Relaxed structures: amorphous SiO2/HfO2 with an oxide layer of 75% Ag and 25% Ac

Each slab has the added oxide between SiO2 below and HfO2 above. Learned potentials melted, quenched and relaxed it. DFT then relaxed only its middle, for up to 12 steps.

A slab (Ac2Ag6Hf24O102Si24), relaxed in r2SCAN:
158
Lattice="10.5 0 0 0 10.5 0 0 0 29" pbc="T T F"
O 1.498 8.148 5.22
O 4.139 8.991 5.35
O 9.318 9.075 5.322
O 3.448 6.298 5.64
O 6.758 9.815 5.59
Si 2.994 7.885 5.823
Si 0.307 8.926 6.011
O 0.81 10.486 6.114
Si 8.231 9.89 6.248
Si 5.265 9.789 6.276
O 5.073 0.924 6.45
O 8.931 0.849 6.64
O 4.364 3.748 6.681
O 0.397 2.699 6.892
Si 3.603 5.219 6.901
Si 0.012 1.104 7.003
Si 4.455 2.186 7.287
O 2.082 4.79 7.331
O 2.825 8.132 7.431
O 10.45 8.149 7.43
O 2.952 1.601 7.486
O 5.263 8.869 7.653
O 8.076 9.159 7.681
Si 1.056 3.74 8.001
O 4.382 6.175 8.009
O 8.307 6.559 8.101
Si 4.171 7.804 8.289
Si 9.045 8.014 8.259
O 0.596 0.721 8.501
O 5.297 2.321 8.686
Si 2.056 1.378 8.819
O 6.665 4.502 8.802
O 10.365 4.466 8.808
O 1.765 2.916 9.219
Si 7.573 5.779 9.322
Ag 8.692 0.821 9.621
Si 5.75 3.47 9.764
O 3.933 8.176 9.827
O 9.351 8.263 9.807
O 3.191 0.842 9.878
O 6.605 6.815 10.104
Si 9.818 4.179 10.319
O 8.609 5.274 10.431
O 9.284 2.718 10.583
O 4.571 4.209 10.664
Si 4.559 1.203 10.82
O 6.036 2.181 10.81
O 5.261 10.252 10.927
Si 4.371 8.897 11.217
O 0.51 4.716 11.287
Si 9.316 8.672 11.39
O 9.508 10.25 11.516
Si 6.686 7.162 11.699
O 3.831 2.024 12.027
O 5.258 7.827 12.037
O 7.856 8.228 11.973
O 3.151 9.443 12.106
Ag 7.914 1.558 12.238
Si 4.052 3.644 12.177
O 10.435 7.806 12.168
O 6.918 5.837 12.575
Ag 0.623 0.593 12.729
O 2.624 4.231 12.721
Si 0.984 4.49 12.8
O 5.294 3.867 13.194
O 0.055 3.31 13.429
Si 0.554 7.411 13.619
O 2.112 7.758 13.638
O 0.584 5.769 13.734
Si 2.927 9.152 13.729
Si 6.502 4.83 13.775
O 7.856 3.962 14.186
O 8.918 1.5 14.305
O 4.342 8.931 14.44
O 2.007 10.35 14.37
Si 9.271 3.07 14.486
O 10.279 8.137 14.832
O 5.835 5.647 14.977
Ag 8.274 7.914 15.351
Hf 4.878 7.325 15.701
O 9.89 3.323 15.945
Ac 10.22 0.176 16.023
Ag 3.455 0.402 15.988
Ag 0.012 5.603 16.218
O 6.446 8.381 16.196
O 3.013 7.601 16.289
Ac 6.403 2.878 17.425
O 4.263 1.464 17.636
O 8.585 1.487 17.567
O 1.121 1.582 17.719
O 5.085 6.689 17.666
O 4.354 4.131 17.872
O 0.925 6.873 17.939
O 0.982 9.416 17.894
O 8.364 9.434 17.943
O 1.2 4.141 17.972
O 8.326 4.217 17.952
O 8.229 6.917 17.995
Hf 2.72 8.127 18.136
O 4.591 9.226 18.079
Hf 9.931 2.968 18.181
Hf 2.83 2.877 18.333
Hf 6.494 8.132 18.288
Hf 9.854 8.031 18.547
O 6.394 1.343 19.253
Hf 4.63 0.248 19.406
Hf 8.185 0.362 19.399
Hf 4.729 5.477 19.392
Hf 1.145 0.314 19.499
Hf 1.155 5.508 19.511
Hf 8.098 5.485 19.509
O 2.961 6.637 19.463
O 9.927 1.488 19.695
O 2.873 1.457 19.761
O 6.374 4.185 19.82
O 6.401 6.713 19.769
O 9.951 4.151 19.916
O 2.782 9.434 19.878
O 6.467 9.445 19.897
O 2.869 4.151 19.959
O 9.889 6.654 19.954
O 9.94 9.446 19.989
O 1.155 0.077 21.593
O 4.64 0.069 21.587
O 8.159 0.071 21.592
O 1.156 5.326 21.588
O 4.656 5.322 21.591
O 8.138 5.325 21.593
O 1.15 2.803 21.79
O 4.649 2.793 21.774
O 8.144 2.799 21.78
O 1.155 8.049 21.78
O 4.653 8.045 21.782
O 8.156 8.049 21.79
Hf 2.903 3.916 22.071
Hf 6.395 3.918 22.075
Hf 9.897 3.914 22.073
Hf 2.903 9.167 22.073
Hf 6.402 9.16 22.072
Hf 9.906 9.168 22.079
Hf 1.151 1.33 23.177
Hf 4.647 1.329 23.169
Hf 8.147 1.332 23.171
Hf 1.155 6.582 23.171
Hf 4.652 6.579 23.175
Hf 8.151 6.578 23.177
O 2.899 0.038 23.548
O 6.397 0.038 23.535
O 2.904 5.289 23.543
O 9.9 5.289 23.539
O 9.905 0.04 23.55
O 2.904 2.481 23.599
O 6.394 2.479 23.599
O 9.893 2.479 23.599
O 6.397 5.287 23.553
O 2.902 7.731 23.601
O 6.401 7.729 23.602
O 9.907 7.729 23.602

A slab (Ac2Ag6Hf24O102Si24), relaxed in r2SCAN:
158
Lattice="10.5 0 0 0 10.5 0 0 0 29" pbc="T T F"
O 9.98 6.447 5.305
O 8.835 9.25 5.326
O 8.344 1.584 5.732
O 1.002 4.284 5.651
Si 9.176 7.733 5.943
O 8.813 4.104 6.047
O 4.013 0.08 6.107
O 3.7 4.014 6.069
Si 10.143 5.045 6.145
O 7.734 7.048 6.136
O 5.351 8.254 6.099
O 2.123 1.965 6.172
Si 8.335 0.041 6.255
O 6.27 3.27 6.317
Si 2.203 3.553 6.477
O 1.362 9.98 6.531
Si 7.845 2.907 6.568
O 6.756 10.362 6.594
O 5.545 5.747 6.687
Si 5.262 9.753 6.723
Si 2.582 0.539 6.759
Si 6.294 7.138 6.817
Si 5.084 4.227 6.885
O 10.095 8.07 7.24
O 9.394 0.018 7.51
Si 0.196 9.522 7.596
O 10.331 5.324 7.748
O 1.98 3.914 8.065
O 7.871 2.614 8.183
O 4.989 9.603 8.31
O 2.798 0.661 8.358
O 6.611 7.559 8.364
O 4.756 4.007 8.454
Si 0.583 4.335 8.794
O 10.26 2.956 8.967
O 0.914 9.46 9.044
Si 5.866 8.661 9.319
Si 8.783 2.578 9.497
Si 2.06 0.012 9.638
Si 4.587 3.672 10.048
O 8.619 1.093 10.121
O 0.883 5.262 10.106
O 6.945 9.583 10.09
Ag 10.307 7.407 10.207
O 4.266 2.16 10.374
O 4.959 7.923 10.434
O 8.457 3.827 10.48
O 3.074 9.65 10.508
O 1.264 1.046 10.559
O 3.414 4.685 10.59
O 5.915 4.208 10.837
Si 8.204 10.211 10.896
O 2.487 7.14 10.998
Si 2.194 5.547 11.091
Si 3.597 8.319 11.248
O 9.306 9.106 11.219
Ag 5.543 1.079 11.586
Si 7.317 4.148 11.616
Si 1.054 1.258 12.153
Ag 8.405 7.319 12.325
O 7.631 0.259 12.386
O 9.943 1.461 12.373
O 1.79 2.656 12.489
O 7.422 2.769 12.508
O 1.695 5.266 12.6
O 7.524 5.385 12.601
O 3.834 8.652 12.793
O 1.661 0.038 13.004
Si 8.437 1.599 12.965
Si 1.482 3.906 13.464
O 10.441 3.8 13.948
Ag 10.188 9.296 13.879
Hf 3.372 10.05 14.209
Ag 6.119 4.848 14.382
O 8.625 1.767 14.55
O 2.576 3.923 14.645
O 8.467 8.168 14.74
O 3.389 1.398 15.059
Si 9.899 2.731 15.096
O 5.244 9.841 15.113
O 0.582 1.653 15.312
Ag 1.495 7.605 15.252
Si 3.482 2.973 15.562
O 5.02 3.366 15.648
O 5.752 6.901 15.631
O 2.078 9.605 15.561
Hf 6.824 8.641 15.652
O 1.231 5.748 16.19
O 9.32 3.622 16.258
Ac 9.008 5.906 16.681
Hf 1.557 0.748 16.863
O 7.492 10.142 17.016
Ac 5.369 1.104 17.059
O 2.943 2.672 17.13
O 7.116 7.715 17.503
Hf 5.362 6.487 17.568
O 3.608 7.741 17.55
O 0.091 10.025 17.588
O 7.37 2.214 17.685
O 0.174 1.984 17.837
O 6.65 5.023 17.855
Hf 1.999 6.386 17.858
O 0.112 7.251 17.865
Hf 8.919 0.92 17.96
O 3.839 5.209 18.044
O 3.017 0.029 18.093
O 9.054 4.681 18.852
O 5.482 10.062 19.021
Hf 3.377 3.536 19.072
Hf 7.267 3.612 19.071
O 1.588 4.827 19.07
Hf 7.132 8.897 19.144
Hf 3.733 8.994 19.123
Hf 0.095 3.462 19.188
Hf 10.402 8.691 19.153
O 5.252 2.763 19.41
O 8.759 10.114 19.415
O 5.391 7.525 19.535
O 1.879 7.925 19.584
O 1.887 2.346 19.706
O 8.873 2.252 19.674
O 8.767 7.619 19.687
O 0.083 3.56 21.263
O 3.581 3.558 21.267
O 7.086 3.563 21.269
O 0.088 8.809 21.276
O 3.597 8.812 21.274
O 7.092 8.814 21.279
O 0.088 1.035 21.458
O 3.588 1.036 21.464
O 7.088 1.04 21.47
O 0.088 6.288 21.462
O 3.588 6.289 21.462
O 7.087 6.29 21.469
Hf 1.837 2.154 21.748
Hf 5.337 2.154 21.755
Hf 8.839 2.155 21.752
Hf 1.838 7.405 21.756
Hf 5.339 7.406 21.761
Hf 8.839 7.408 21.762
Hf 0.085 4.818 22.846
Hf 3.584 4.819 22.848
Hf 7.086 4.819 22.853
Hf 0.09 10.072 22.854
Hf 3.589 10.07 22.856
Hf 7.089 10.072 22.86
O 1.834 3.529 23.217
O 5.335 3.529 23.222
O 8.837 3.53 23.22
O 1.841 8.78 23.225
O 5.34 8.782 23.23
O 8.84 8.781 23.233
O 1.836 0.722 23.279
O 5.336 0.722 23.284
O 8.843 0.723 23.281
O 1.837 5.968 23.277
O 5.333 5.968 23.284
O 8.838 5.97 23.282

A slab (Ac2Ag6Hf24O102Si24), relaxed in r2SCAN:
158
Lattice="10.5 0 0 0 10.5 0 0 0 29" pbc="T T F"
O 6.786 10.088 5.322
O 9.535 0.22 5.528
O 4.285 0.281 5.516
O 1.712 0.873 5.451
O 4.627 8.132 5.582
O 4.343 5.45 5.829
O 7.779 2.079 5.882
O 3.583 2.873 5.874
O 2.183 6.984 5.897
Si 5.308 9.598 5.933
Si 8.001 0.454 6.06
Si 3.167 1.306 6.083
O 9.868 6.897 6.207
Si 0.483 0.132 6.262
Si 3.774 6.914 6.293
O 8.024 4.979 6.473
O 0.832 9.074 6.536
Si 4.42 4.039 6.657
Si 0.841 7.464 6.685
Si 7.532 3.424 6.806
O 5.934 3.531 6.864
Si 8.569 6.41 7.096
O 7.524 7.674 7.338
O 5.565 9.463 7.53
O 7.997 10.326 7.59
O 0.487 0.898 7.709
O 3.092 1.121 7.689
O 3.866 6.94 7.938
Si 7.041 9.083 8.092
O 8.294 2.97 8.157
O 3.903 4.361 8.171
O 1.005 6.893 8.209
O 9.058 6.115 8.607
Si 1.804 0.98 8.654
Si 3.947 5.738 9.044
Ag 4.959 1.478 9.333
Si 10.249 7.023 9.277
O 10.039 8.676 9.419
O 1.791 10.117 9.553
O 1.789 2.218 9.674
O 7.029 8.832 9.66
Si 8.495 3.135 9.764
O 5.354 5.712 9.853
O 2.663 5.751 10.05
O 10.044 3.3 10.255
O 7.616 4.378 10.268
O 8.009 1.736 10.437
Si 0.463 9.646 10.371
O 5.257 3.19 10.739
Si 6.079 4.542 10.765
O 10.419 6.51 10.781
O 10.326 0.635 10.853
O 5.566 0.099 11.021
Si 0.806 2.523 10.954
Si 6.682 9.491 11.108
O 3.816 7.504 11.465
Si 8.81 0.917 11.599
Si 2.869 6.203 11.589
O 0.744 8.821 11.714
O 8.123 9.964 11.737
Si 0.26 7.313 12.184
O 6.253 8.286 12.155
O 3.607 4.988 12.343
O 6.221 5.114 12.318
Ag 5.436 1.81 12.501
O 1.652 6.55 12.607
Si 4.703 8.111 12.668
O 9.053 1.714 12.93
Ag 1.861 2.732 13.136
Si 4.918 5.241 13.265
O 9.681 7.277 13.309
O 4.053 9.365 13.299
O 4.864 6.822 13.758
Ag 7.524 1.76 14.28
O 4.795 4.188 14.426
Ac 7.59 7.403 14.532
O 2.979 2.448 15.031
Ac 4.053 0.11 15.246
Ag 2.536 6.982 15.346
Ag 8.787 4.032 15.473
O 2.458 4.978 15.505
O 7.018 5.349 15.49
O 6.005 1.687 15.582
Si 3.661 3.83 15.571
O 6.184 8.96 15.577
O 2.09 8.839 15.652
O 4.631 3.946 16.913
O 10.27 3.51 17.163
O 0.006 7.025 17.248
O 10.459 0.059 17.315
O 2.469 6.943 17.345
O 5.177 7.028 17.309
O 7.741 7.17 17.267
O 7.675 0.041 17.404
O 2.46 0.236 17.361
Hf 6.417 5.385 17.422
O 5.105 10.485 17.44
Hf 6.421 1.647 17.536
O 2.24 3.47 17.546
O 7.393 3.474 17.496
Hf 6.341 8.79 17.583
Hf 1.129 8.857 17.576
Hf 1.06 5.228 17.661
Hf 1.056 1.788 17.778
Hf 9.043 7.067 18.835
Hf 9.017 0.013 18.891
Hf 3.746 0.063 18.933
O 4.872 1.942 18.891
Hf 8.894 3.534 18.879
Hf 3.748 3.611 18.891
Hf 3.892 7.013 18.902
O 4.937 5.242 19.095
O 10.141 5.239 19.068
O 10.161 8.778 19.07
O 10.13 1.837 19.152
O 7.635 5.363 19.22
O 2.357 8.822 19.227
O 4.887 8.765 19.154
O 2.336 5.362 19.293
O 7.647 8.783 19.326
O 2.341 1.75 19.396
O 7.638 1.757 19.351
O 8.758 0.05 20.998
O 3.509 0.052 21
O 3.509 3.555 21.001
O 8.76 3.551 20.997
O 3.51 7.054 21
O 8.759 7.05 20.998
O 0.981 0.053 21.195
O 6.23 0.051 21.193
O 0.981 3.551 21.196
O 6.232 3.551 21.195
O 0.981 7.053 21.195
O 6.23 7.051 21.193
Hf 2.093 1.802 21.484
Hf 7.343 1.801 21.48
Hf 2.094 5.304 21.484
Hf 7.345 5.301 21.48
Hf 2.095 8.803 21.483
Hf 7.343 8.802 21.48
Hf 4.758 0.05 22.585
Hf 10.008 0.05 22.584
Hf 4.758 3.551 22.585
Hf 10.006 3.551 22.584
Hf 4.757 7.05 22.584
Hf 10.006 7.05 22.583
O 0.652 1.8 23.008
O 3.46 1.804 22.958
O 5.902 1.801 23.006
O 8.709 1.804 22.955
O 0.651 5.301 23.006
O 3.46 5.308 22.96
O 5.902 5.3 23.006
O 8.71 5.303 22.956
O 0.652 8.802 23.008
O 3.461 8.804 22.959
O 5.903 8.8 23.004
O 8.71 8.802 22.956

A slab (Ac2Ag6Hf24O102Si24), relaxed in r2SCAN:
158
Lattice="10.5 0 0 0 10.5 0 0 0 29" pbc="T T F"
O 7.659 10.104 5.449
O 9.969 1.146 5.546
O 10.209 9.089 5.458
O 5.078 9.391 5.523
O 5.818 1.536 5.563
O 4.571 6.675 5.639
O 2.568 8.235 5.659
O 1.618 2.688 5.809
Si 6.171 0 6.024
O 4.926 4.071 6.01
O 2.42 5.132 6.05
Si 9.177 10.267 5.979
Si 4.148 8.184 6.113
O 7.561 3.459 6.198
Si 1.2 8.951 6.173
O 1.77 10.483 6.184
Si 0.911 1.338 6.315
Si 6.017 2.934 6.403
Si 4.015 5.354 6.428
Si 1.333 4.062 6.644
O 10.188 4.301 6.65
Si 8.727 3.839 7.287
O 0.701 8.116 7.477
O 9.097 10.41 7.619
O 6.209 0.022 7.654
O 4.386 8.223 7.735
O 0.667 1.459 7.914
O 5.759 2.565 7.973
O 4.184 5.686 8.037
O 8.077 5.046 8.149
O 1.819 3.884 8.165
O 8.884 2.545 8.261
Si 9.695 1.157 8.505
Si 5.887 1.155 8.764
Si 4.749 7.035 8.796
O 1.864 6.421 8.941
O 6.361 6.863 9.006
Si 0.97 7.788 9.011
Si 7.145 5.512 9.42
Si 1.875 4.885 9.47
O 4.533 0.834 9.58
O 7.081 1.217 9.854
O 10.183 7.339 9.918
O 1.838 8.86 9.861
O 9.889 0.585 10
O 5.89 4.696 10.099
O 4.054 7.448 10.152
O 0.441 4.821 10.296
O 3.18 4.582 10.411
O 8.29 5.666 10.534
Si 9.861 5.967 10.75
Si 2.968 8.361 10.935
Si 4.21 0.634 11.153
Si 4.618 4.806 11.165
Si 7.103 1.276 11.468
O 2.993 1.587 11.545
O 3.771 9.631 11.497
Si 9.935 0.277 11.601
O 8.32 0.385 12.015
O 5.621 0.826 11.992
O 7.468 2.744 12.034
O 0.384 1.434 12.241
O 5.035 3.63 12.218
O 4.649 6.077 12.16
O 2.415 7.555 12.218
O 10.296 9.366 12.273
O 9.857 6.034 12.392
Si 1.897 1.861 12.727
Si 6.488 3.657 12.94
O 1.872 3.442 13.021
O 7.322 5.064 13.108
Si 8.83 5.505 13.557
Hf 3.732 6.929 13.7
Ag 0.767 8.123 13.817
O 2.332 1.056 14.073
Ag 9.06 9.79 14.123
Ag 6.739 7.923 14.235
O 4.69 8.526 14.261
O 6.248 3.018 14.414
O 9.567 4.333 14.397
O 8.654 6.848 14.533
O 4.594 5.503 14.833
Ag 8.646 2.381 14.87
Ac 1.398 4.134 15.072
O 2.131 6.587 15.118
Ac 3.959 0.077 15.445
O 7.834 0.442 15.463
Hf 5.368 4.128 15.833
O 3.647 3.138 16.184
O 7.523 4.995 16.241
O 2.468 8.882 16.452
Hf 8.703 6.64 16.591
O 0.128 6.095 16.999
O 8.357 8.515 17.124
Hf 2.042 7.06 17.205
O 0.93 2.33 17.286
O 5.644 9.502 17.252
Hf 7.518 10.375 17.251
O 6.525 2.338 17.45
O 5.538 5.073 17.674
O 2.722 5.188 17.742
Hf 2.672 3.054 17.99
Ag 1.804 9.914 18.047
O 3.747 1.292 18.122
Hf 7.496 4.139 18.084
O 8.944 0.622 18.416
O 8.528 5.938 18.544
O 3.648 7.462 18.575
O 9.257 3.535 18.712
Hf 10.367 1.842 18.965
Hf 5.105 8.789 19.044
Ag 9.788 8.761 18.994
Hf 5.335 1.978 19.098
Hf 10.418 5.343 19.077
Hf 4.432 5.58 19.152
O 1.044 6.99 19.33
O 3.95 3.592 19.432
O 6.183 0.143 19.512
O 1.151 3.7 19.532
O 6.053 7.177 19.525
O 1.151 0.443 19.625
O 6.445 3.686 19.68
O 5.093 1.946 21.201
O 10.342 1.944 21.197
O 5.096 5.444 21.2
O 10.347 5.447 21.199
O 5.096 8.947 21.201
O 10.345 8.948 21.199
O 2.371 1.946 21.398
O 7.621 1.945 21.396
O 2.374 5.444 21.397
O 7.624 5.445 21.394
O 2.374 8.946 21.397
O 7.622 8.945 21.403
Hf 1.26 0.194 21.682
Hf 6.51 0.195 21.686
Hf 1.26 3.695 21.683
Hf 6.51 3.695 21.683
Hf 1.262 7.195 21.683
Hf 6.511 7.195 21.685
Hf 3.845 1.945 22.788
Hf 9.097 1.944 22.784
Hf 3.848 5.444 22.787
Hf 9.096 5.444 22.784
Hf 3.847 8.945 22.786
Hf 9.1 8.944 22.788
O 2.702 0.196 23.209
O 5.144 0.197 23.159
O 7.954 0.197 23.212
O 10.395 0.196 23.156
O 2.701 3.696 23.212
O 5.143 3.694 23.157
O 7.952 3.695 23.207
O 10.392 3.695 23.154
O 2.704 7.196 23.209
O 5.144 7.193 23.157
O 7.953 7.192 23.211
O 10.394 7.196 23.155

A slab (Ac2Ag6Hf24O102Si24), relaxed in r2SCAN:
158
Lattice="10.5 0 0 0 10.5 0 0 0 29" pbc="T T F"
O 7.376 3.233 5.074
O 6.539 0.26 5.482
Si 7.037 1.801 5.859
O 9.09 5.178 5.975
O 6.461 5.6 6.029
Si 7.638 4.477 6.115
O 8.537 1.467 6.387
O 10.352 9.984 6.444
O 4.227 7.091 6.488
O 6.605 8.215 6.547
O 5.668 2.308 6.599
O 0.634 2.072 6.668
O 10.481 7.232 6.703
Si 6.073 9.755 6.699
O 4.453 9.65 6.836
Si 5.798 6.813 6.857
Si 9.944 0.983 6.974
O 2.06 8.692 6.969
O 3.15 3.108 7.064
O 0.946 4.693 7.076
Si 10.15 5.696 7.1
Si 0.469 8.68 7.22
Si 3.575 8.362 7.306
Si 1.544 3.213 7.405
O 7.687 3.846 7.613
Si 4.573 2.698 7.725
O 6.627 10.364 8.115
O 5.784 6.479 8.465
O 9.738 0.863 8.574
O 5.279 3.87 8.64
O 9.519 5.755 8.593
O 4.537 1.378 8.681
O 0.088 8.867 8.802
O 3.736 7.984 8.895
O 1.504 2.949 8.993
Si 6.876 3.673 8.998
Si 5.978 0.838 9.246
O 6.992 2.13 9.441
Si 4.72 6.934 9.647
Si 10.205 10.223 9.609
Si 8.837 5.703 10.039
O 7.484 4.734 10.062
O 3.848 5.659 10.135
O 1.061 0.418 10.22
Si 1.469 2.022 10.343
O 8.416 7.201 10.405
O 5.925 0.225 10.73
O 9.098 9.785 10.685
O 2.928 1.915 10.997
O 5.244 7.627 11.026
O 9.801 5.067 11.133
O 0.383 2.702 11.318
Si 9.204 8.274 11.351
Si 3.446 5.125 11.605
O 0.25 7.921 11.578
Ag 2.28 9.44 11.639
O 1.866 4.853 11.664
Si 0.394 4.203 11.95
O 4.332 3.815 11.987
Si 6.19 0.722 12.291
Ag 6.832 3.813 12.256
Si 3.595 2.379 12.424
O 7.405 1.735 12.574
Si 4.725 7.632 12.614
O 3.829 6.239 12.722
O 8.395 8.249 12.738
O 4.784 1.366 12.788
O 3.76 8.804 13.116
O 6.407 9.911 13.18
O 2.525 2.577 13.545
O 0.003 4.17 13.491
O 6.03 7.446 13.581
Ag 0.446 8.52 13.569
Si 7.182 8.618 13.743
Ag 2.059 6.311 14.379
Ag 8.446 1.677 14.473
Ag 9.881 5.689 14.71
O 7.79 8.862 15.177
O 0.505 9.465 15.361
Ac 1.161 2.893 15.52
Ac 2.977 9.45 15.744
O 9.634 1.804 16.197
O 2.675 1.283 16.291
O 9.418 6.776 16.295
O 2.643 7.044 16.274
Hf 9.434 8.797 16.414
O 8.685 10.103 17.795
O 0.332 8.148 17.879
O 3.951 10.137 17.89
O 1.047 2.665 17.964
O 4.615 7.65 18.047
O 4.485 5.133 18.077
O 0.972 5.413 18.115
O 7.909 7.738 18.078
O 0.963 0.147 18.185
Hf 9.746 1.363 18.181
O 7.91 5.181 18.188
Hf 2.871 6.459 18.158
Hf 2.735 1.278 18.341
O 4.796 2.138 18.409
O 7.621 2.087 18.411
Hf 9.656 6.503 18.402
Hf 6.256 6.588 18.559
Si 6.201 1.682 19.102
O 2.553 8.006 19.489
Hf 4.331 9.107 19.539
Hf 0.998 3.976 19.59
Hf 0.834 9.214 19.605
Hf 8.044 9.173 19.594
O 9.732 2.821 19.659
Hf 4.416 3.918 19.692
Hf 8.008 3.877 19.692
O 6.206 0.204 19.808
O 2.724 2.802 19.785
O 6.217 8.131 19.906
O 9.629 7.962 19.986
O 2.721 0.024 20.104
O 9.643 0.093 20.082
O 2.749 5.305 20.054
O 9.706 5.267 20.092
O 6.158 5.353 20.123
O 6.209 2.852 20.253
O 4.439 4.192 21.75
O 7.942 4.197 21.745
O 0.94 9.443 21.748
O 4.448 9.444 21.746
O 7.938 9.445 21.748
O 0.945 4.191 21.751
O 0.941 1.468 21.948
O 4.444 1.468 21.941
O 7.942 1.473 21.932
O 0.944 6.717 21.943
O 4.442 6.72 21.939
O 7.941 6.72 21.941
Hf 2.691 0.355 22.231
Hf 6.194 0.352 22.23
Hf 9.689 0.355 22.231
Hf 2.693 5.603 22.235
Hf 6.191 5.604 22.23
Hf 9.692 5.606 22.231
Hf 0.942 2.941 23.335
Hf 4.444 2.937 23.332
Hf 7.942 2.939 23.327
Hf 0.942 8.189 23.331
Hf 4.443 8.189 23.33
Hf 7.941 8.189 23.332
O 2.691 4.231 23.709
O 6.19 4.23 23.701
O 9.69 4.232 23.702
O 2.692 9.482 23.7
O 6.191 9.481 23.706
O 9.687 9.482 23.703
O 2.694 1.79 23.758
O 6.196 1.788 23.755
O 9.687 1.791 23.758
O 2.694 7.041 23.759
O 6.19 7.038 23.758
O 9.692 7.041 23.757

A slab (Ac2Ag6Hf24O102Si24), relaxed in r2SCAN:
158
Lattice="10.5 0 0 0 10.5 0 0 0 29" pbc="T T F"
O 6.931 1.698 5.301
O 6.355 4.455 5.531
O 7.755 9.486 5.526
O 8.863 3.273 5.65
O 6.727 7.056 5.801
Si 7.271 3.165 5.945
O 9.401 7.14 5.888
Si 6.895 0.259 6.103
O 0.881 2.665 6.138
O 5.298 10.439 6.105
O 4.234 6.1 6.215
Si 8.002 7.991 6.187
Si 5.842 5.8 6.346
O 1.516 6.285 6.354
O 3.029 1.208 6.723
O 3.01 3.944 6.746
Si 10.006 3.238 6.788
Si 2.876 5.554 6.939
Si 10.464 6.344 6.895
Si 2.219 2.569 7.057
O 10.113 4.796 7.233
Si 4.367 0.51 7.309
O 7.133 3.147 7.558
O 7.339 0.576 7.662
O 8.03 8.326 7.772
O 6.109 5.636 7.933
O 9.803 2.257 8.106
O 5.075 1.674 8.211
O 10.271 7.116 8.318
O 4.183 9.731 8.271
Si 6.678 1.872 8.429
O 2.779 5.827 8.539
O 1.797 2.549 8.637
Si 8.895 7.682 8.977
Si 0.463 1.748 9.146
O 0.747 0.153 9.194
O 6.079 8.016 9.243
Si 6.417 6.427 9.289
O 1.645 8.296 9.364
O 8.03 6.41 9.581
Si 4.785 8.928 9.572
Si 2.504 6.964 9.707
O 7.06 2.208 9.963
O 3.873 7.701 10.112
O 9.016 8.807 10.084
O 5.593 5.518 10.313
Si 1.374 9.608 10.279
O 0.056 2.077 10.643
O 5.055 9.957 10.803
O 1.9 6.271 11.031
O 2.636 10.251 11.045
Si 7.173 2.603 11.532
O 0.51 9.167 11.574
Si 9.438 8.859 11.651
Si 5.173 5.049 11.783
O 8.671 3.254 11.89
O 0.822 4.162 11.911
O 3.631 4.539 11.912
Si 10.341 2.858 12.021
Si 3.918 10.036 12.024
O 6.141 3.756 12.065
Ag 8.664 5.475 12.056
Si 2.103 5.138 12.175
O 8.78 10.162 12.333
O 6.818 1.272 12.363
O 9.033 7.516 12.405
O 5.501 6.336 12.717
O 6.53 8.952 12.756
O 4.022 8.592 12.855
Si 7.328 10.345 13.01
O 3.991 0.674 13.159
Si 5.426 7.87 13.334
O 0.079 2.092 13.363
O 2.077 5.588 13.713
Ag 10.04 7.241 14.175
Ag 3.367 2.478 14.272
O 7.415 0.159 14.576
Ag 5.989 2.043 14.938
O 5.7 7.652 14.895
Ag 4.259 10.397 15.235
Ac 9.41 1.646 15.404
Ag 6.416 5.537 15.396
Hf 1.921 5.408 15.712
O 7.364 3.573 15.811
O 0.746 7.074 15.806
O 9.937 9.784 15.831
O 3.447 3.934 15.882
O 0.646 4.017 16.209
Ac 7.26 8.989 16.576
Hf 0.293 8.651 17.082
O 7.929 0.839 17.18
O 5.022 9.828 17.185
O 2.641 6.603 17.354
O 2.05 1.766 17.531
O 5.469 1.855 17.48
O 2.172 9.389 17.504
O 5.565 7.219 17.609
O 9.101 7.604 17.55
Hf 3.813 3.002 17.703
Hf 7.152 3.155 17.768
O 9.228 2.672 17.896
Hf 3.863 8.337 17.952
Hf 0.613 3.264 18.128
O 5.304 4.257 18.293
O 7.679 5.008 18.521
O 0.009 10.118 18.649
O 2.468 4.17 18.685
Hf 8.825 0.745 19.023
O 0.111 4.993 18.96
Hf 1.991 0.417 19.068
Hf 5.505 0.485 19.09
Hf 5.84 6.008 19.11
Hf 9.085 6.37 19.102
Hf 1.956 6.018 19.193
O 7.238 9.955 19.161
O 3.82 9.756 19.442
O 3.793 1.843 19.526
O 7.188 2.051 19.593
O 3.84 6.989 19.606
O 0.453 7.38 19.559
O 0.47 1.9 19.659
O 7.346 7.226 19.707
O 2.078 0.772 21.263
O 5.58 0.772 21.263
O 9.076 0.766 21.26
O 2.072 6.021 21.261
O 5.579 6.023 21.258
O 9.081 6.016 21.259
O 5.578 3.299 21.449
O 5.578 8.549 21.45
O 2.079 3.297 21.452
O 9.078 3.292 21.455
O 2.078 8.547 21.452
O 9.079 8.543 21.452
Hf 0.328 2.178 21.744
Hf 3.828 2.181 21.744
Hf 7.327 2.179 21.745
Hf 0.327 7.427 21.745
Hf 3.826 7.433 21.741
Hf 7.327 7.43 21.74
Hf 2.078 4.765 22.843
Hf 5.578 4.766 22.84
Hf 9.078 4.764 22.843
Hf 2.078 10.014 22.845
Hf 5.579 10.015 22.843
Hf 9.078 10.012 22.843
O 0.326 0.804 23.215
O 3.828 0.806 23.215
O 7.328 0.806 23.219
O 0.325 6.054 23.22
O 3.826 6.057 23.211
O 7.327 6.057 23.211
O 0.329 3.613 23.27
O 3.829 3.616 23.269
O 7.325 3.616 23.27
O 0.329 8.863 23.271
O 3.829 8.864 23.271
O 7.327 8.864 23.267
